Relaxed structures: amorphous Sb59As9Se32

A learned potential made each cell by melting and quenching, and DFT then relaxed it at 0 K.

A cell of the glass, with its volume free (9 As, 59 Sb and 32 Se atoms), relaxed in r2SCAN+rVV10:
100
Lattice="14.4517 0 0 0 14.4517 0 0 0 14.4517" pbc="T T T"
Sb 6.281 0.99 0.032
Sb 10.372 9.12 0.021
Se 8.264 13.75 0.173
Sb 2.686 10.096 0.419
Se 12.248 10.973 0.459
Sb 10.035 2.473 0.564
As 11.72 4.573 0.626
Sb 2.608 5.712 0.591
As 8.209 6.989 0.768
Sb 7.3 4.565 1.439
Sb 4.34 7.908 1.382
Se 9.045 10.255 2.042
Se 14.254 1.057 2.074
As 3.55 3.682 2.069
Se 0.842 9.683 2.236
Sb 0.341 12.777 2.223
Sb 3.028 13.988 2.314
As 7.4 8.541 2.529
Se 4.325 11.73 2.489
Se 5.874 1.259 2.604
Se 0.403 5.625 2.675
Se 11.962 7.77 2.707
Sb 12.163 5.252 3.197
Se 9.35 4.978 3.448
Sb 5.265 5.249 3.415
Sb 12.079 1.467 3.49
Sb 8.282 1.651 3.671
Sb 8.576 13.226 3.75
Sb 1.471 3.502 3.864
Sb 11.488 13.104 3.886
Sb 2.523 8.517 3.974
Sb 8.336 7.065 4.654
Sb 10.693 8.761 4.831
Sb 3.274 11.168 4.884
Sb 0.766 12.633 5.105
Sb 6.24 3.284 5.293
Se 5.449 8.427 5.429
Se 2.885 1.129 5.705
Sb 13.605 10.228 5.72
Sb 13.224 2.56 5.873
Sb 2.653 5.169 5.926
As 0.726 8.023 5.91
Sb 6.067 10.992 5.963
Se 6.131 13.998 6.153
Sb 10.514 4.45 6.479
Se 11.726 13.089 6.461
As 9.387 1.562 6.59
Sb 8.764 13.369 6.617
Sb 11.887 7.053 6.859
Se 8.807 10.175 6.86
Sb 0.741 0.755 7.174
Sb 7.605 5.005 7.17
Sb 3.979 2.938 7.254
Sb 4.972 6.953 7.594
Sb 0.401 4.852 7.773
As 2.419 8.262 7.753
As 2.703 10.684 7.795
Sb 11.571 1.151 8.087
As 5.052 11.153 8.424
Sb 5.734 0.307 8.608
Sb 13.034 9.976 8.555
Sb 7.837 2.353 8.674
Sb 9.801 7.436 8.856
Se 1.441 2.721 8.96
Se 10.992 3.717 8.971
Sb 10.134 10.313 9.092
Se 13.8 12.422 9.203
Sb 0.74 7.22 9.543
Sb 6.09 8.941 9.47
Sb 7.756 12.908 9.74
Se 4.152 5.242 9.875
Se 2.853 13.614 10.036
Sb 1.586 11.389 10.155
Sb 9.452 0.651 10.518
Sb 11.796 6.071 10.493
Sb 6.137 4.061 11.206
Se 7.807 6.567 11.202
Se 4.107 9.102 11.182
Sb 0.835 0.419 11.313
Se 4.691 1.784 11.292
Sb 2.808 6.829 11.552
Se 5.99 12.463 11.746
Se 12.113 8.388 11.907
Se 10.997 13.385 12.213
Se 14.349 5.329 12.437
Sb 12.921 11.517 12.421
Se 8.952 10.235 12.524
Se 13.005 2.087 12.569
Se 9.18 3.176 12.59
Sb 9.788 5.733 12.658
Se 1.12 9.052 12.881
Sb 2.757 1.851 13.016
Se 0.513 13.019 13.208
Sb 6.22 7.696 13.518
Sb 5.216 5.009 13.788
Sb 13.715 7.478 13.796
Sb 7.123 11.485 13.859
Sb 3.851 13.828 14.007
Sb 12.012 0.332 14.193
Sb 14.122 3.581 14.442

A cell of the glass, with its volume free (9 As, 59 Sb and 32 Se atoms), relaxed in r2SCAN+rVV10:
100
Lattice="14.4682 0 0 0 14.4682 0 0 0 14.4682" pbc="T T T"
Se 4.947 14.158 0.013
Sb 1.49 10.661 0.077
Sb 11.926 12.49 0.124
Sb 8.558 1.522 0.229
Sb 11.835 1.87 0.415
Sb 1.798 7.416 0.522
Sb 1.513 0.658 0.815
Se 9.172 5.495 0.779
Sb 13.216 10.117 1.114
Sb 8.419 9.707 1.519
Sb 6.646 5.178 1.741
Sb 10.347 7.548 1.949
Se 3.936 7.948 1.913
Se 5.717 11.542 1.961
Sb 13.038 5.508 2.088
Se 9.106 13.689 2.131
As 2.208 11.853 2.376
Sb 13.453 13.734 2.377
As 0.076 7.658 2.603
Sb 7.669 2.651 2.708
Se 0.698 4.096 2.825
Se 5.377 1.323 3
Sb 11.335 2.533 3.265
As 10.813 10.692 3.478
Se 4.273 4.72 3.638
As 0.111 11.578 3.647
Sb 3.978 10.257 3.664
Sb 7.595 6.957 3.801
Sb 7.142 12.841 3.803
Sb 11.035 14.078 3.96
Sb 2.844 14.33 4.245
Sb 14.061 2.213 4.254
Sb 8.464 10.324 4.507
Sb 1.374 6.523 4.661
Sb 12.527 9.303 4.955
As 11.68 6.73 5.093
Sb 5.193 2.785 5.158
Sb 5.054 6.725 5.152
Se 4.313 12.423 5.395
Sb 8.493 4.84 5.571
Se 1.571 9.112 5.588
Sb 1.085 12.782 5.898
Se 2.913 1.825 5.992
Se 13.341 14.161 6.217
Sb 8.748 1.009 6.255
As 13.748 6.18 6.348
Sb 13.352 3.594 6.732
As 6.287 5.207 7.046
Se 2.71 5.205 7.246
Se 11.61 10.271 7.169
Se 9.78 13.289 7.234
Se 6.442 0.409 7.307
Sb 10.243 6.3 7.312
Sb 3.593 9.224 7.258
Se 8.822 8.48 7.389
Se 9.613 2.799 7.89
Se 6.633 11.361 8.307
Sb 6.69 7.501 8.438
Sb 13.82 10.739 8.417
Sb 1.25 3.391 8.483
Sb 3.292 13.502 8.499
Sb 13.058 13.52 8.76
Sb 5.785 2.288 9.057
Sb 3.207 6.98 9.097
Sb 8.259 13.125 9.332
Sb 0.35 7.345 9.355
Sb 2.787 10.858 9.544
Se 0.977 14.374 9.497
Se 11.567 7.728 10.004
Se 0.147 4.906 10.328
Sb 5.572 10.069 10.323
Sb 8.411 2.91 10.36
Se 10.145 11.589 10.387
Se 7.68 6.166 10.46
As 4.734 0.355 10.621
Sb 11.855 2.821 10.684
Se 4.262 4.409 10.893
Sb 12.682 9.886 11.025
Se 10.011 0.96 11.19
Sb 3.025 2.197 11.639
Se 0.438 8.641 11.647
Sb 8.489 10.04 11.749
Sb 9.674 7.377 11.785
Sb 14.139 1.524 11.907
Sb 13.361 13.222 12.21
Se 5.223 11.758 12.278
Se 3.743 8.051 12.357
Sb 6.84 0.077 12.759
Se 6.957 2.78 12.91
Sb 4.83 5.768 13.132
Sb 1.618 13.17 13.082
Sb 11.068 4.152 13.169
Sb 13.418 5.781 13.693
Sb 11.82 8.199 13.951
Se 7.046 8.395 14.018
Sb 9.046 11.765 14.004
Sb 4.8 9.763 14.129
As 14.37 2.576 14.334
Se 2.665 4.969 14.402
Sb 3.934 2.095 14.458

A cell of the glass, with its volume free (9 As, 59 Sb and 32 Se atoms), relaxed in r2SCAN+rVV10:
100
Lattice="14.4894 0 0 0 14.4894 0 0 0 14.4894" pbc="T T T"
Sb 7.82 5.518 0.21
Sb 0.042 9.149 0.246
Se 1.656 11.254 0.166
Se 12.149 6.36 0.285
Sb 4.297 10.646 0.326
Se 10.605 11.938 0.271
Sb 5.18 14.433 0.276
Sb 0.631 4.959 0.465
Sb 9.432 7.972 0.574
As 2.576 2.961 0.727
Se 7.237 9.572 0.746
Se 13.536 2.87 0.924
Sb 11.167 14.217 1.49
Sb 8.537 0.962 1.604
Sb 3.651 8.119 1.585
Sb 8.114 11.797 1.736
Sb 4.729 4.132 1.955
Se 1.379 14.308 2.032
Sb 11.662 10.203 2.161
Sb 9.75 3.476 2.472
As 0.6 8.097 2.705
Sb 3.971 13.482 2.755
Sb 13.785 12.173 2.87
Sb 1.613 2.119 3.324
Sb 6.825 6.856 3.457
Se 2.732 4.902 3.63
Sb 1.514 10.442 3.64
Se 11.655 6.017 3.668
Sb 12.059 2.186 3.767
Se 5.876 2.603 3.757
Se 4.99 8.725 3.768
Se 6.489 12.702 3.94
Sb 9.549 10.725 4.033
Sb 12.814 8.266 4.124
Se 10.439 13.321 4.284
Sb 8.147 0.183 4.377
Sb 13.564 4.503 4.544
Se 8.899 7.954 4.461
Sb 3.971 1.078 4.69
Sb 13.922 14.082 5.147
Sb 3.38 6.182 5.809
Se 1.832 13.286 5.923
Sb 6.222 5.589 6.021
Sb 0.427 7.378 5.951
Sb 6.902 9.697 5.989
Se 11 1.828 6.194
Sb 8.817 3.383 6.36
Sb 1.259 10.091 6.541
Se 4.983 11.418 6.681
Sb 12.952 10.612 6.81
Se 1.005 2.516 7.015
Se 10.184 5.462 6.976
Sb 12.495 4.194 7.298
Sb 12.582 13.326 7.639
Se 4.774 3.101 7.666
As 6.421 7.669 7.754
Sb 2.27 0.416 7.909
Sb 8.717 10.926 7.908
Sb 2.599 4.414 8.099
Se 13.655 6.604 8.087
As 4.048 8.211 8.291
Se 10.181 8.809 8.293
As 8.554 0.039 8.448
Sb 5.89 14.295 8.772
As 8.418 2.499 8.948
Sb 4.559 10.762 9.119
As 0.192 13.859 9.275
Sb 12.814 9.442 9.476
Se 11.583 1.584 9.846
As 7.1 10.158 9.879
Sb 5.896 2.447 9.952
Se 1.016 9.837 10.132
Sb 11.395 5.658 10.28
Sb 8.94 7.235 10.288
Sb 4.043 6.534 10.377
Se 11.907 11.717 10.508
Sb 14.022 1.637 10.613
Sb 9.422 13.69 10.894
Sb 1.391 12.177 11.177
Sb 9.953 3.339 11.259
Sb 1.127 6.913 11.275
Se 3.059 1.391 11.602
Sb 5.758 13.508 11.583
As 7.711 11.727 11.672
Sb 5.903 8.025 12.011
Se 7.812 5.199 12.094
Se 7.715 0.717 12.191
Se 4.301 10.087 12.291
Se 0.648 4.454 12.372
Sb 12.395 7.413 12.371
Sb 9.949 9 12.43
Sb 13.407 11.996 12.623
Sb 3.782 3.581 12.777
Sb 13.661 0.325 13.227
Se 11.104 0.875 13.49
Se 1.905 7.606 13.653
Sb 2.413 0.145 13.934
Se 5.812 2.522 14.151
Sb 5.115 6.405 14.282
Sb 11.282 3.753 14.424

A cell of the glass, with its volume free (9 As, 59 Sb and 32 Se atoms), relaxed in r2SCAN+rVV10:
100
Lattice="14.4648 0 0 0 14.4648 0 0 0 14.4648" pbc="T T T"
As 6.613 3.941 0.42
Sb 7.045 0.076 0.578
As 0.883 2.472 0.637
Sb 10.776 2.954 0.587
Sb 3.137 9.435 0.822
Sb 13.326 4.342 0.926
As 14.184 0.318 1
Se 7.101 10.304 1.015
Se 7.599 6.031 1.13
Sb 9.631 8.643 1.22
Sb 11.485 10.925 1.338
Sb 2.729 5.406 1.515
Se 11.596 6.866 1.602
Sb 0.481 9.854 1.857
Sb 9.255 12.753 1.946
Sb 3.335 0.982 2.044
Sb 3.974 11.86 2.217
Sb 4.469 7.497 2.577
Se 10.992 0.108 2.73
As 8.021 2.644 2.849
Se 4.057 3.261 3.239
Se 5.467 14.345 3.33
Sb 0.098 7.464 3.366
Sb 8.508 5.218 3.499
Sb 6.144 10.441 3.609
Se 12.182 11.118 3.955
Sb 1.711 11.475 3.953
Se 9.29 8.759 4.059
Sb 14.098 13.442 4.324
Sb 6.055 2.174 4.548
Sb 7.972 12.63 4.523
Sb 9.589 1.353 4.609
Sb 2.601 8.171 4.643
Se 0.088 4.325 4.685
Se 11.045 3.473 4.872
Se 1.612 0.786 4.997
Sb 6.084 5.831 5.015
Sb 11.058 7.146 4.967
Sb 13.264 2.179 5.319
Sb 13.182 9.08 5.381
Sb 2.162 3.832 6.194
Sb 7.334 8.111 6.317
Sb 10.005 11.394 6.257
Se 2.99 6.342 6.512
Se 4.917 10.782 6.47
Sb 3.404 14.318 6.649
Sb 2.485 11.556 6.794
Se 13.743 12.877 6.846
As 9.254 6.342 7.026
Sb 11.243 13.958 7.229
Sb 6.555 13.001 7.371
Se 4.932 2.632 7.574
Sb 6.957 4.413 7.621
Sb 13.562 6.497 7.673
Se 8.392 0.728 7.77
Sb 1.135 8.54 8.128
Se 8.239 11.256 8.241
Sb 13.351 2.156 8.264
Sb 5.131 8.02 8.267
Se 11.246 3.626 8.666
Sb 0.679 4.342 8.751
Sb 2.066 0.714 9.038
Se 11.596 9.703 9.016
Se 9.585 6.689 9.368
Sb 13.982 10.655 9.413
As 7.963 2.374 9.462
As 5.464 5.615 9.479
Se 11.121 13.284 9.746
Sb 3.88 2.923 9.944
Se 2.649 11.377 9.884
Sb 12.047 7.366 9.985
Se 5.767 13.566 10.006
Se 2.326 7.66 10.339
Se 6.013 9.412 10.325
Sb 13.577 13.811 10.516
Sb 10.378 2.199 10.689
Sb 3.338 13.582 11.043
Sb 6.168 1.549 11.304
Sb 7.028 6.451 11.5
Sb 3.695 9.516 11.538
As 13.186 1.737 11.814
Sb 8.077 12.2 11.843
Se 14.322 9.958 11.925
Sb 1.333 5.122 12.022
Sb 1.294 2.195 12.506
As 7.312 3.91 12.503
Sb 10.005 4.361 12.573
Sb 12.987 5.284 12.664
Sb 10.081 8.489 12.728
Se 8.673 0.077 12.812
Sb 13.262 12.156 12.947
Se 10.29 11.12 12.968
Se 5.111 7.109 13.15
Sb 4.339 4.666 13.711
Sb 11.995 0.607 13.92
Sb 12.715 7.966 13.887
Sb 5.93 12.105 13.922
Se 1.008 13.368 13.951
Se 4.602 1.197 14.207
Se 1.402 6.797 14.196

A cell of the glass, with its volume free (9 As, 59 Sb and 32 Se atoms), relaxed in r2SCAN+rVV10:
100
Lattice="14.4733 0 0 0 14.4733 0 0 0 14.4733" pbc="T T T"
Se 10.918 2.163 0.128
As 4.427 11.486 0.2
Sb 13.254 10.149 0.338
Sb 7.921 6.403 0.827
Se 6.511 8.642 0.828
Sb 8.751 3.337 0.979
Sb 4.595 3.58 0.952
As 13.517 14.03 0.992
Se 7.003 13.946 1.097
Sb 0.486 6.671 1.296
Sb 10.546 10.435 1.374
Sb 10.946 14.414 1.533
Sb 6.462 11.46 1.901
As 3 14.053 2.041
As 0.429 3.025 2.345
Sb 12.942 4.835 2.304
Se 6.196 5.152 2.385
Sb 0.154 11.604 2.459
Se 11.227 8.067 2.635
Sb 2.743 5.704 2.943
Sb 4.669 1.404 3.009
Se 8.524 1.95 3.152
Se 0.663 9.056 3.207
Sb 3.849 8.397 3.516
Sb 8.877 7.485 3.614
Sb 13.511 1.205 3.688
As 12.369 11.76 3.961
Sb 8.672 10.478 4.202
Sb 4.745 11.856 4.188
Sb 1.46 14.115 4.349
Sb 8.059 3.924 4.906
Sb 9.243 13.28 4.906
Sb 6.372 14.155 4.875
Sb 13.462 5.403 5.078
Sb 2.897 1.92 5.233
Se 1.602 5.251 5.231
Sb 12.635 9.381 5.18
Sb 5.973 7.801 5.414
Se 5.533 3.97 5.649
Sb 1.847 8.575 5.571
Se 12.893 2.912 5.651
As 6.458 10.422 5.684
As 10.192 6.865 5.863
Sb 12.834 13.37 6.216
Sb 10.157 9.514 6.625
Se 8.601 2.093 6.733
Sb 2.177 11.194 6.782
Sb 4.513 0.262 6.985
As 13.972 11.112 7.089
Se 10.367 12.592 7.13
Se 8.534 5.91 7.315
Se 0.859 14.434 7.48
Se 4.485 7.922 7.57
Sb 10.287 3.786 7.865
Sb 5.747 2.71 7.952
Se 0.151 7.457 8.266
Sb 14.381 2.191 8.368
Se 11.839 1.264 8.466
Se 3.29 3.754 8.472
Sb 5.465 11.173 8.538
Se 6.691 13.436 8.938
Se 7.716 9.881 8.975
Sb 5.508 6.274 9.358
Sb 1.886 9.703 9.535
Se 12.78 4.624 9.63
As 14.05 11.205 9.563
Sb 12.457 9.031 9.661
Sb 0.647 5.825 10.19
Sb 8.783 12.631 10.275
Sb 9.943 6.781 10.463
Sb 1.884 13.842 10.48
Sb 9.274 3.999 10.598
Se 4.154 0.779 10.716
Se 3.455 7.095 10.779
Se 3.945 11.173 10.758
Se 0.308 1.412 10.917
Sb 7.325 8.052 10.899
Se 8.967 0.746 10.96
Sb 11.587 0.714 11.017
Sb 3.222 3.158 11.012
Sb 6.228 3.675 11.536
Se 11.083 10.521 11.581
Sb 11.877 3.537 11.832
Sb 13.602 7.587 11.896
Se 7.498 11.63 12.384
Sb 0.991 9.632 12.599
Se 6.436 5.957 12.878
Sb 5.177 9.488 13.051
Se 1.758 13.181 13.063
Sb 3.399 5.767 13.222
Sb 11.039 6.774 13.202
Sb 12.882 12.554 13.249
Sb 9.568 9.248 13.316
Sb 5.793 13.369 13.298
Se 0.832 4.997 13.691
Sb 6.598 2.063 13.943
Se 10.332 12.845 13.989
Sb 2.513 0.921 14.286
Sb 2.84 8.398 14.39
Sb 14.281 1.952 14.456

A cell of the glass, with its volume free (9 As, 59 Sb and 32 Se atoms), relaxed in r2SCAN+rVV10:
100
Lattice="14.5116 0 0 0 14.5116 0 0 0 14.5116" pbc="T T T"
Se 8.658 9.765 0.153
Sb 11.559 8.501 0.28
Se 2.664 5.363 0.37
Sb 8.804 6.485 0.5
Se 13.623 3.997 0.634
Sb 0.258 14.316 0.614
Se 14.054 7.689 0.775
Sb 6.441 13.031 0.775
Se 5.765 2.566 0.916
Sb 4.376 10.976 1.09
Sb 12.608 1.698 1.333
As 2.179 1.542 1.396
Se 9.788 4.351 1.432
Se 6.295 6.521 1.517
Sb 11.986 10.864 1.902
Sb 8.319 11.252 2.199
Sb 0.115 9.819 2.364
Sb 9.362 0.955 2.814
Sb 2.962 4.7 2.874
Sb 6.477 0.447 3.043
As 9.624 7.387 2.971
Se 0.189 12.952 3.015
Sb 11.693 5.726 3.288
Sb 2.79 13.373 3.261
Se 3.267 7.327 3.354
Se 6.69 9.62 3.711
Sb 14.098 1.608 3.821
Sb 0.175 4.452 3.821
Sb 7.155 6.709 4.007
Se 7.133 3.938 4.126
Sb 10.542 9.664 4.141
Sb 10.663 13.53 4.507
Sb 1.042 7.661 4.822
Se 3.244 11.32 4.823
Se 6.713 13.063 4.869
Sb 9.763 2.808 4.984
Se 2.966 0.514 5.209
Sb 12.438 7.915 5.361
Sb 12.084 1.172 5.878
Se 1.523 3.648 5.954
Sb 10.679 5.667 6.02
Sb 4.578 6.251 5.993
Sb 5.88 2.708 6.116
Sb 7.75 10.183 6.1
Sb 13.54 11.341 6.33
Sb 4.178 13.045 6.609
Sb 8.599 13.552 6.566
As 8.316 1.681 6.897
Sb 1.408 9.73 6.908
Sb 1.892 5.955 7.091
As 8.106 7.732 7.052
Sb 0.248 13.88 7.097
Se 12.695 4.479 7.211
As 5.372 10.449 7.408
As 4.253 8.263 7.765
Se 5.752 4.634 7.852
Sb 14.033 7.861 8.291
Se 2.244 12.632 8.463
Se 5.542 0.633 8.651
Se 1.979 1.948 8.823
Sb 10.143 7.87 8.868
Se 9.357 5.316 9.079
Sb 13.125 10.532 9.062
Se 10.527 10.943 9.137
Sb 6.435 7.624 9.213
Sb 12.894 14.095 9.285
Sb 9.506 1.76 9.393
As 6.617 10.278 9.546
Sb 11.669 4.314 9.658
Sb 3.098 4.666 10.016
Sb 3.53 0.284 10.194
Sb 14.272 1.938 10.268
Sb 8.51 13.743 10.437
Sb 6.839 2.62 10.475
Se 2.707 9.758 10.738
Sb 0.188 12.552 10.941
Se 12.084 6.466 11.214
Sb 14.488 7.447 11.168
Se 8.878 8.175 11.216
Se 0.853 4.987 11.283
Sb 4.792 11.205 11.329
Se 4.615 6.431 11.403
Sb 9.76 10.563 11.728
Sb 4.059 2.699 11.956
Se 0.72 0.529 12.232
As 7.007 0.555 12.172
Se 10.842 1.97 12.176
Sb 10.853 13.839 12.19
Se 7.931 4.297 12.363
As 12.162 9.589 12.386
Sb 2.94 8.098 12.747
Sb 13.218 11.834 13.342
Sb 5.54 9.333 13.479
Sb 5.591 4.619 13.589
Sb 8.718 1.863 13.828
Sb 1.362 3.274 13.973
Se 2.738 12.321 14.051
Sb 1.029 10.248 14.176
Sb 4.204 0.805 14.306
Se 9.753 13.803 14.501
